Relaxed structures: Fm-3m Au(100) on P21/m TaS3(10-2)

16 cells of Au(100) on 2 of TaS3(10-2), with [03-1] along [010]; the film is strained by +3.5% and −2.9% in the plane and −0.7% along its normal. The learned potential PET-MAD placed the film on the substrate, for up to three pairs of terminations. DFT then relaxed up to 6 Å on each side of the interface, with the rest of the substrate held and the rest of the film rigid, and the same atoms of each slab alone.

The interface (96 Au, 72 S and 24 Ta atoms), relaxed in r2SCAN+rVV10:
192
Lattice="-6.6955 0 0 -3.3477 -20.2998 0 0 0 40.32" pbc="T T F"
S -7.533 -15.767 7.342
S -4.186 -15.767 7.342
S -7.527 -10.868 7.807
S -4.179 -10.868 7.807
S -7.532 -17.764 7.976
S -4.184 -17.764 7.976
S -7.526 -7.67 8.49
S -4.179 -7.67 8.49
Ta -5.852 -9.55 8.877
Ta -2.504 -9.55 8.877
Ta -9.206 -16.278 9.143
Ta -5.858 -16.278 9.143
S -5.857 -13.695 9.176
S -2.509 -13.695 9.176
S -4.188 -0.118 9.169
S -0.84 -0.118 9.169
S -7.527 -8.411 10.407
S -4.179 -8.411 10.407
S -4.185 -2.625 10.541
S -0.837 -2.625 10.541
S -9.208 -18.253 10.814
S -5.861 -18.253 10.814
Ta -5.859 -0.765 10.835
Ta -2.511 -0.765 10.835
S -7.533 -15.665 10.875
S -4.186 -15.665 10.875
Ta -7.529 -12.962 10.898
Ta -4.181 -12.962 10.898
S -5.855 -11.079 10.892
S -2.507 -11.079 10.892
S -5.859 -5.3 10.96
S -2.511 -5.3 10.96
S -7.534 -20.209 12.515
S -4.186 -20.209 12.515
Ta -7.534 -17.642 12.543
Ta -4.186 -17.642 12.543
Ta -4.185 -4.277 12.526
Ta -0.837 -4.277 12.526
S -5.858 -13.488 12.591
S -2.51 -13.488 12.591
S -5.857 -6.13 12.864
S -2.509 -6.13 12.864
S -5.859 -2.569 13.152
S -2.511 -2.569 13.152
S -9.206 -16.139 13.675
S -5.859 -16.139 13.675
S -7.532 -9.063 13.908
S -4.185 -9.063 13.908
S -9.206 -18.125 14.365
S -5.859 -18.125 14.365
S -7.532 -11.05 14.598
S -4.185 -11.05 14.598
S -4.187 -4.318 15.132
S -0.841 -4.317 15.132
S -4.194 -0.738 15.416
S -0.834 -0.739 15.416
S -5.862 -6.925 15.65
S -2.513 -6.927 15.632
Ta -5.858 -9.51 15.69
Ta -2.51 -9.516 15.694
S -7.522 -13.571 15.826
S -4.191 -13.577 15.825
Ta -5.861 -2.603 15.768
Ta -2.515 -2.589 15.755
Ta -7.564 -6.098 17.312
Ta -4.161 -6.098 17.311
S -4.187 -1.539 17.324
S -0.843 -1.542 17.323
S -5.843 -11.371 17.413
S -7.539 -8.778 17.373
S -4.18 -8.775 17.37
Ta -2.528 -14.06 17.547
S -2.494 -11.345 17.469
S -4.194 -15.956 17.593
S -7.598 -15.95 17.564
Ta -5.874 -14.115 17.564
S -2.514 -4.236 17.723
S -5.862 -4.295 17.776
S -5.945 -18.488 17.863
S -9.297 -18.676 17.999
Ta -7.436 -10.606 19.139
Ta -4.241 -10.608 19.139
S -5.868 -6.707 19.104
S -2.52 -6.681 19.075
S -7.521 -13.235 19.219
S -4.191 -13.237 19.212
Ta -7.53 -17.722 19.548
Ta -4.367 -17.787 19.57
S -9.28 -19.585 19.881
S -5.856 -8.762 20.003
S -2.514 -9.078 20.19
S -5.931 -16.02 20.308
S -9.291 -16.255 20.482
S -5.981 -19.323 20.694
S -2.46 -11.175 20.812
S -5.793 -11.159 20.954
Au -4.582 -18.566 22.576
Au -8.634 -17.436 22.566
Au -7.524 -20.034 22.678
Au -5.94 -15.964 22.713
Au -3.201 -14.78 22.717
Au -2.836 -8.234 22.734
Au -6.873 -7.039 22.713
Au -4.228 -5.815 22.686
Au -1.532 -4.619 22.694
Au -5.544 -3.369 22.708
Au -2.827 -2.167 22.731
Au -6.83 -0.913 22.719
Au -7.351 -13.546 22.882
Au -4.703 -12.476 22.911
Au -5.656 -9.564 22.901
Au -8.492 -10.947 23.12
Au -6.702 -17.986 24.648
Au -9.415 -19.213 24.685
Au -4.007 -16.754 24.709
Au -2.098 -0.176 24.716
Au -8.003 -15.533 24.782
Au -4.919 -7.733 24.783
Au -2.246 -6.471 24.785
Au -6.242 -5.227 24.774
Au -3.562 -3.99 24.78
Au -0.861 -2.726 24.775
Au -4.826 -1.471 24.772
Au -5.306 -14.276 24.884
Au -2.639 -12.975 24.856
Au -6.505 -11.612 24.922
Au -3.83 -10.336 24.88
Au -7.682 -8.985 24.853
Au -7.44 -19.858 26.786
Au -4.741 -18.619 26.785
Au -8.723 -17.374 26.816
Au -6.013 -16.117 26.847
Au -3.273 -14.86 26.847
Au -7.287 -13.556 26.846
Au -1.824 -10.985 26.839
Au -3.007 -8.41 26.838
Au -6.978 -7.123 26.833
Au -4.284 -5.879 26.833
Au -1.577 -4.612 26.827
Au -5.562 -3.343 26.818
Au -2.838 -2.081 26.82
Au -6.808 -0.808 26.798
Au -4.544 -12.285 26.869
Au -5.758 -9.675 26.875
Au -9.437 -19.229 28.865
Au -6.717 -17.96 28.865
Au -3.997 -16.692 28.865
Au -7.973 -15.423 28.865
Au -5.253 -14.154 28.865
Au -2.533 -12.885 28.865
Au -6.508 -11.617 28.865
Au -3.788 -10.348 28.865
Au -7.763 -9.079 28.865
Au -5.043 -7.811 28.865
Au -2.324 -6.542 28.865
Au -6.299 -5.273 28.865
Au -3.579 -4.004 28.865
Au -0.859 -2.736 28.865
Au -4.834 -1.467 28.865
Au -2.114 -0.198 28.865
Au -7.453 -19.868 30.92
Au -4.733 -18.599 30.92
Au -8.709 -17.33 30.92
Au -5.989 -16.061 30.92
Au -3.269 -14.793 30.92
Au -7.244 -13.524 30.92
Au -4.524 -12.255 30.92
Au -8.5 -10.986 30.92
Au -5.779 -9.718 30.92
Au -3.06 -8.449 30.92
Au -7.035 -7.18 30.92
Au -4.315 -5.911 30.92
Au -1.595 -4.643 30.92
Au -5.57 -3.374 30.92
Au -2.85 -2.105 30.92
Au -6.826 -0.837 30.92
Au -9.442 -19.233 32.947
Au -6.722 -17.964 32.947
Au -4.002 -16.695 32.947
Au -7.977 -15.426 32.947
Au -5.257 -14.158 32.947
Au -2.537 -12.889 32.947
Au -6.512 -11.62 32.947
Au -3.792 -10.351 32.947
Au -7.768 -9.082 32.947
Au -5.048 -7.814 32.947
Au -2.328 -6.545 32.947
Au -6.303 -5.276 32.947
Au -3.583 -4.008 32.947
Au -0.863 -2.739 32.947
Au -4.839 -1.47 32.947
Au -2.118 -0.201 32.947

The slab of P21/m TaS3(10-2) alone (72 S and 24 Ta atoms), relaxed in r2SCAN+rVV10:
96
Lattice="-6.6955 0 0 -3.3477 -20.2998 0 0 0 26.88" pbc="T T F"
S -7.533 -15.767 6.647
S -4.186 -15.767 6.647
S -7.527 -10.868 7.112
S -4.179 -10.868 7.112
S -7.532 -17.764 7.281
S -4.184 -17.764 7.281
S -7.526 -7.67 7.795
S -4.179 -7.67 7.795
Ta -5.852 -9.55 8.182
Ta -2.504 -9.55 8.182
Ta -9.206 -16.278 8.449
Ta -5.858 -16.278 8.449
S -5.857 -13.695 8.481
S -2.509 -13.695 8.481
S -4.188 -0.118 8.474
S -0.84 -0.118 8.474
S -7.527 -8.411 9.713
S -4.179 -8.411 9.713
S -4.185 -2.625 9.846
S -0.837 -2.625 9.846
S -9.208 -18.253 10.12
S -5.861 -18.253 10.12
Ta -5.859 -0.765 10.141
Ta -2.511 -0.765 10.141
S -7.533 -15.665 10.181
S -4.186 -15.665 10.181
Ta -7.529 -12.962 10.204
Ta -4.181 -12.962 10.204
S -5.855 -11.079 10.197
S -2.507 -11.079 10.197
S -5.859 -5.3 10.266
S -2.511 -5.3 10.266
S -7.534 -20.209 11.82
S -4.186 -20.209 11.82
Ta -7.534 -17.642 11.849
Ta -4.186 -17.642 11.849
Ta -4.185 -4.277 11.831
Ta -0.837 -4.277 11.831
S -5.858 -13.488 11.896
S -2.51 -13.488 11.896
S -5.857 -6.13 12.169
S -2.509 -6.13 12.169
S -5.859 -2.569 12.457
S -2.511 -2.569 12.457
S -9.206 -16.139 12.981
S -5.859 -16.139 12.981
S -7.532 -9.063 13.214
S -4.185 -9.063 13.214
S -9.206 -18.125 13.67
S -5.859 -18.125 13.67
S -7.532 -11.05 13.903
S -4.185 -11.05 13.903
S -4.186 -4.322 14.42
S -0.836 -4.322 14.42
S -4.183 -0.742 14.708
S -0.839 -0.742 14.708
Ta -5.859 -9.534 15.002
Ta -2.511 -9.534 15.002
S -5.858 -6.952 14.975
S -2.511 -6.952 14.974
Ta -2.511 -2.601 15.049
S -7.554 -13.528 15.059
S -4.163 -13.528 15.059
Ta -5.858 -2.598 15.051
S -7.532 -16.005 16.366
S -4.185 -16.005 16.366
S -4.18 -1.553 16.608
S -0.841 -1.553 16.608
S -5.859 -11.432 16.721
S -2.511 -11.434 16.724
S -7.533 -8.848 16.714
S -4.184 -8.848 16.714
Ta -7.532 -6.099 16.658
Ta -4.185 -6.099 16.658
Ta -5.859 -14.162 16.75
Ta -2.511 -14.179 16.797
S -5.859 -18.61 16.886
S -5.859 -4.243 17.012
S -2.511 -4.244 17.012
S -9.206 -18.847 17.143
S -5.858 -6.733 18.345
S -2.511 -6.733 18.345
Ta -7.411 -17.595 18.426
Ta -4.306 -17.595 18.426
Ta -7.534 -10.773 18.444
Ta -4.183 -10.773 18.444
S -7.537 -13.323 18.483
S -4.18 -13.323 18.483
S -5.859 -15.743 18.807
S -9.206 -15.973 18.959
S -9.206 -19.288 19.172
S -5.859 -9.255 19.555
S -2.511 -9.252 19.555
S -5.859 -18.382 20.097
S -5.859 -11.263 20.235
S -2.511 -11.26 20.238

The strained slab of Fm-3m Au(100) alone (96 Au atoms), relaxed in r2SCAN+rVV10:
96
Lattice="-6.6955 0 0 -3.3477 -20.2998 0 0 0 24" pbc="T T F"
Au -7.446 -19.836 6.941
Au -4.725 -18.566 6.941
Au -8.703 -17.299 6.94
Au -5.983 -16.029 6.941
Au -3.265 -14.762 6.942
Au -7.236 -13.49 6.942
Au -4.517 -12.223 6.942
Au -8.494 -10.954 6.942
Au -5.774 -9.686 6.942
Au -3.056 -8.418 6.943
Au -7.026 -7.147 6.943
Au -4.303 -5.876 6.942
Au -1.584 -4.609 6.942
Au -5.557 -3.338 6.941
Au -2.842 -2.073 6.941
Au -6.817 -0.803 6.941
Au -9.434 -19.2 8.949
Au -6.715 -17.932 8.948
Au -3.996 -16.664 8.95
Au -7.972 -15.395 8.947
Au -5.251 -14.126 8.95
Au -2.53 -12.858 8.949
Au -7.761 -9.051 8.949
Au -5.041 -7.781 8.949
Au -2.319 -6.513 8.948
Au -6.293 -5.243 8.948
Au -0.853 -2.706 8.948
Au -2.11 -0.169 8.948
Au -6.506 -11.589 8.95
Au -3.786 -10.321 8.95
Au -3.573 -3.975 8.952
Au -4.83 -1.437 8.951
Au -7.447 -19.835 10.985
Au -4.728 -18.566 10.985
Au -8.703 -17.297 10.985
Au -5.984 -16.029 10.984
Au -3.264 -14.761 10.985
Au -7.24 -13.492 10.985
Au -4.519 -12.223 10.985
Au -8.494 -10.954 10.985
Au -5.774 -9.685 10.985
Au -3.054 -8.416 10.984
Au -7.029 -7.148 10.984
Au -4.309 -5.879 10.985
Au -1.587 -4.61 10.984
Au -5.564 -3.341 10.985
Au -2.843 -2.072 10.985
Au -6.82 -0.803 10.985
Au -9.436 -19.201 13.022
Au -6.716 -17.932 13.022
Au -3.996 -16.664 13.022
Au -7.971 -15.395 13.022
Au -5.251 -14.126 13.022
Au -2.531 -12.857 13.022
Au -6.507 -11.589 13.022
Au -3.787 -10.32 13.022
Au -7.762 -9.051 13.022
Au -5.042 -7.783 13.022
Au -2.322 -6.514 13.022
Au -6.297 -5.245 13.022
Au -3.577 -3.976 13.022
Au -0.857 -2.708 13.022
Au -4.833 -1.439 13.022
Au -2.113 -0.17 13.022
Au -7.452 -19.84 15.077
Au -4.732 -18.571 15.077
Au -8.707 -17.302 15.077
Au -5.987 -16.033 15.077
Au -3.267 -14.765 15.077
Au -7.243 -13.496 15.077
Au -4.523 -12.227 15.077
Au -8.498 -10.958 15.077
Au -5.778 -9.69 15.077
Au -3.058 -8.421 15.077
Au -7.033 -7.152 15.077
Au -4.313 -5.883 15.077
Au -1.593 -4.615 15.077
Au -5.569 -3.346 15.077
Au -2.849 -2.077 15.077
Au -6.824 -0.808 15.077
Au -9.44 -19.204 17.104
Au -6.72 -17.936 17.104
Au -4 -16.667 17.104
Au -7.975 -15.398 17.104
Au -5.255 -14.13 17.104
Au -2.535 -12.861 17.104
Au -6.511 -11.592 17.104
Au -3.791 -10.323 17.104
Au -7.766 -9.055 17.104
Au -5.046 -7.786 17.104
Au -2.326 -6.517 17.104
Au -6.302 -5.248 17.104
Au -3.582 -3.98 17.104
Au -0.861 -2.711 17.104
Au -4.837 -1.442 17.104
Au -2.117 -0.173 17.104

The interface (96 Au, 72 S and 24 Ta atoms), relaxed in r2SCAN+rVV10:
192
Lattice="-6.6955 0 0 -3.3477 -20.2998 0 0 0 43.2" pbc="T T F"
S -7.534 -6.888 7.599
S -4.187 -6.888 7.599
S -7.531 -9.544 8.839
S -4.183 -9.544 8.839
Ta -5.857 -7.693 9.148
Ta -2.51 -7.693 9.148
S -5.861 -4.198 9.072
S -2.513 -4.198 9.072
S -5.859 -12.24 9.289
S -2.511 -12.24 9.289
Ta -7.532 -11.168 10.833
Ta -4.184 -11.168 10.833
S -7.532 -6.712 10.786
S -4.184 -6.712 10.786
Ta -4.184 -4.2 10.774
Ta -0.836 -4.2 10.774
S -5.855 -13.021 11.204
S -2.507 -13.021 11.204
S -5.856 -9.439 11.453
S -2.508 -9.439 11.453
S -5.858 -2.698 11.973
S -2.51 -2.698 11.973
S -7.534 -15.931 12.23
S -4.186 -15.931 12.23
S -5.863 -4.646 12.626
S -2.515 -4.646 12.626
S -7.532 -17.923 12.904
S -4.184 -17.923 12.904
S -7.531 -11.194 13.433
S -4.183 -11.194 13.433
S -7.532 -7.638 13.685
S -4.184 -7.638 13.685
Ta -9.206 -16.412 14.044
Ta -5.858 -16.412 14.044
S -5.859 -13.84 14.039
S -2.511 -13.84 14.039
Ta -5.858 -9.481 14.056
Ta -2.51 -9.481 14.056
S -4.186 -0.155 14.116
S -0.838 -0.155 14.116
S -4.185 -2.65 15.463
S -0.837 -2.65 15.463
S -7.532 -8.427 15.607
S -4.185 -8.427 15.607
Ta -7.532 -12.991 15.711
Ta -4.185 -12.991 15.711
S -9.206 -18.331 15.759
S -5.859 -18.331 15.759
S -7.532 -15.747 15.755
S -4.185 -15.747 15.755
Ta -5.859 -0.786 15.803
Ta -2.511 -0.786 15.803
S -5.859 -5.351 15.906
S -2.511 -5.351 15.906
S -5.859 -11.127 16.05
S -2.511 -11.127 16.05
S -5.855 -13.619 17.402
S -2.513 -13.617 17.403
Ta -0.832 -4.289 17.448
S -7.532 -20.236 17.479
S -4.185 -20.237 17.484
Ta -7.533 -17.663 17.48
Ta -4.185 -17.664 17.48
Ta -4.188 -4.292 17.453
S -5.859 -6.157 17.812
S -2.506 -6.15 17.815
S -5.855 -2.565 18.084
S -2.512 -2.568 18.077
S -9.207 -16.144 18.606
S -5.858 -16.144 18.607
S -7.499 -9.255 18.951
S -4.128 -10.116 19.209
S -9.206 -18.134 19.299
S -5.859 -18.134 19.299
S -7.484 -11.194 19.57
S -0.828 -4.286 20.038
S -4.188 -4.328 20.055
S -4.186 -0.717 20.288
S -0.833 -0.724 20.319
S -5.854 -7.113 20.558
S -2.466 -7.135 20.612
Ta -5.84 -2.559 20.7
Ta -2.524 -2.565 20.678
S -4.135 -11.456 20.781
Ta -5.983 -9.605 20.887
Ta -2.279 -9.625 20.919
Ta -7.523 -5.974 22.104
Ta -4.185 -6.189 22.16
S -4.176 -1.452 22.247
S -0.836 -1.512 22.262
S -4.132 -8.885 22.492
S -2.548 -4.213 22.599
S -7.45 -10.114 22.692
S -5.823 -4.23 22.652
S -6.008 -7.01 23.646
S -2.375 -6.741 23.83
Au -4.491 -9.684 24.898
Au -5.804 -3.468 25.041
Au -7.105 -10.818 25.076
Au -3.214 -2.451 25.131
Au -0.737 -1.234 25.143
Au -4.841 -0.166 25.244
Au -5.617 -19.235 25.312
Au -9.629 -18.059 25.335
Au -5.562 -13.137 25.316
Au -2.967 -11.958 25.309
Au -6.951 -16.79 25.356
Au -4.219 -15.569 25.368
Au -8.243 -14.331 25.362
Au -1.914 -8.473 25.39
Au -2.723 -5.16 25.649
Au -5.445 -6.221 25.756
Au -6.238 -8.592 27.114
Au -4.927 -11.047 27.251
Au -1.499 -3.34 27.252
Au -5.632 -2.067 27.347
Au -3.638 -19.905 27.387
Au -7.649 -18.681 27.39
Au -4.965 -17.418 27.403
Au -8.965 -16.174 27.41
Au -6.257 -14.913 27.404
Au -3.576 -13.635 27.433
Au -7.541 -12.38 27.356
Au -2.941 -0.88 27.38
Au -2.221 -9.973 27.51
Au -3.489 -7.346 27.46
Au -7.508 -6.066 27.515
Au -4.536 -4.583 27.623
Au -5.706 -19.316 29.443
Au -8.235 -14.248 29.435
Au -5.545 -12.961 29.413
Au -6.796 -10.455 29.405
Au -4.177 -9.221 29.425
Au -1.408 -7.975 29.446
Au -5.413 -6.683 29.421
Au -1.05 -1.531 29.422
Au -5.062 -0.263 29.438
Au -3.003 -18.045 29.452
Au -6.986 -16.788 29.451
Au -4.276 -15.512 29.454
Au -2.86 -11.759 29.483
Au -2.614 -5.353 29.506
Au -6.568 -4.079 29.46
Au -3.741 -2.741 29.464
Au -3.754 -19.958 31.482
Au -7.729 -18.689 31.482
Au -5.009 -17.42 31.482
Au -8.985 -16.151 31.482
Au -6.265 -14.883 31.482
Au -3.545 -13.614 31.482
Au -7.52 -12.345 31.482
Au -4.8 -11.076 31.482
Au -2.08 -9.808 31.482
Au -6.055 -8.539 31.482
Au -3.335 -7.27 31.482
Au -7.311 -6.002 31.482
Au -4.591 -4.733 31.482
Au -1.871 -3.464 31.482
Au -5.846 -2.195 31.482
Au -3.126 -0.926 31.482
Au -5.745 -19.327 33.536
Au -3.025 -18.059 33.536
Au -7.001 -16.79 33.536
Au -4.28 -15.521 33.536
Au -8.256 -14.252 33.536
Au -5.536 -12.984 33.536
Au -2.816 -11.715 33.536
Au -6.791 -10.446 33.536
Au -4.071 -9.177 33.536
Au -1.351 -7.909 33.536
Au -5.327 -6.64 33.536
Au -2.607 -5.371 33.536
Au -6.582 -4.103 33.536
Au -3.862 -2.834 33.536
Au -1.142 -1.565 33.536
Au -5.117 -0.296 33.536
Au -3.758 -19.961 35.564
Au -7.733 -18.692 35.564
Au -5.013 -17.424 35.564
Au -8.989 -16.155 35.564
Au -6.269 -14.886 35.564
Au -3.549 -13.617 35.564
Au -7.524 -12.348 35.564
Au -4.804 -11.08 35.564
Au -2.084 -9.811 35.564
Au -6.059 -8.542 35.564
Au -3.339 -7.274 35.564
Au -7.315 -6.005 35.564
Au -4.595 -4.736 35.564
Au -1.875 -3.467 35.564
Au -5.85 -2.199 35.564
Au -3.13 -0.93 35.564

The slab of P21/m TaS3(10-2) alone (72 S and 24 Ta atoms), relaxed in r2SCAN+rVV10:
96
Lattice="-6.6955 0 0 -3.3477 -20.2998 0 0 0 30.24" pbc="T T F"
S -7.534 -6.888 6.927
S -4.187 -6.888 6.927
S -7.531 -9.544 8.166
S -4.183 -9.544 8.166
S -5.861 -4.198 8.399
S -2.513 -4.198 8.399
Ta -5.857 -7.693 8.476
Ta -2.51 -7.693 8.476
S -5.859 -12.24 8.616
S -2.511 -12.24 8.616
S -7.532 -6.712 10.114
S -4.184 -6.712 10.114
Ta -4.184 -4.2 10.101
Ta -0.836 -4.2 10.101
Ta -7.532 -11.168 10.161
Ta -4.184 -11.168 10.161
S -5.855 -13.021 10.532
S -2.507 -13.021 10.532
S -5.856 -9.439 10.78
S -2.508 -9.439 10.78
S -5.858 -2.698 11.301
S -2.51 -2.698 11.301
S -7.534 -15.931 11.558
S -4.186 -15.931 11.558
S -5.863 -4.646 11.953
S -2.515 -4.646 11.953
S -7.532 -17.923 12.232
S -4.184 -17.923 12.232
S -7.531 -11.194 12.76
S -4.183 -11.194 12.76
S -7.532 -7.638 13.013
S -4.184 -7.638 13.013
Ta -9.206 -16.412 13.372
Ta -5.858 -16.412 13.372
S -5.859 -13.84 13.366
S -2.511 -13.84 13.366
Ta -5.858 -9.481 13.384
Ta -2.51 -9.481 13.384
S -4.186 -0.155 13.444
S -0.838 -0.155 13.444
S -4.185 -2.65 14.791
S -0.837 -2.65 14.791
S -7.532 -8.427 14.935
S -4.185 -8.427 14.935
Ta -7.532 -12.991 15.038
Ta -4.185 -12.991 15.038
S -9.206 -18.331 15.086
S -5.859 -18.331 15.086
S -7.532 -15.747 15.082
S -4.185 -15.747 15.082
Ta -5.859 -0.786 15.13
Ta -2.511 -0.786 15.13
S -5.859 -5.351 15.233
S -2.511 -5.351 15.233
S -5.859 -11.127 15.377
S -2.511 -11.127 15.377
S -5.857 -13.618 16.731
S -2.512 -13.618 16.731
S -7.533 -20.238 16.811
S -4.185 -20.238 16.814
Ta -7.532 -17.665 16.805
Ta -4.185 -17.665 16.805
Ta -4.185 -4.281 16.78
Ta -0.837 -4.285 16.781
S -5.856 -6.139 17.152
S -2.514 -6.139 17.152
S -5.86 -2.56 17.401
S -2.509 -2.56 17.401
S -9.207 -16.146 17.931
S -5.858 -16.146 17.931
S -4.186 -9.634 18.204
S -7.533 -8.996 18.228
S -9.206 -18.136 18.623
S -5.859 -18.136 18.623
S -7.533 -10.963 18.75
S -4.185 -4.312 19.369
S -0.837 -4.301 19.376
S -4.185 -11.239 19.518
S -4.185 -0.728 19.653
S -0.837 -0.73 19.674
S -5.859 -6.976 19.958
S -2.512 -6.976 19.958
Ta -5.854 -2.589 20.009
Ta -2.516 -2.589 20.009
Ta -5.91 -9.447 20.072
Ta -2.46 -9.447 20.072
Ta -7.533 -6.023 21.639
S -0.837 -1.553 21.574
S -4.185 -1.525 21.564
Ta -4.185 -6.143 21.662
S -7.533 -9.7 21.798
S -4.185 -8.94 21.769
S -5.833 -4.225 21.979
S -2.537 -4.225 21.979
S -5.93 -6.815 23.232
S -2.44 -6.814 23.232
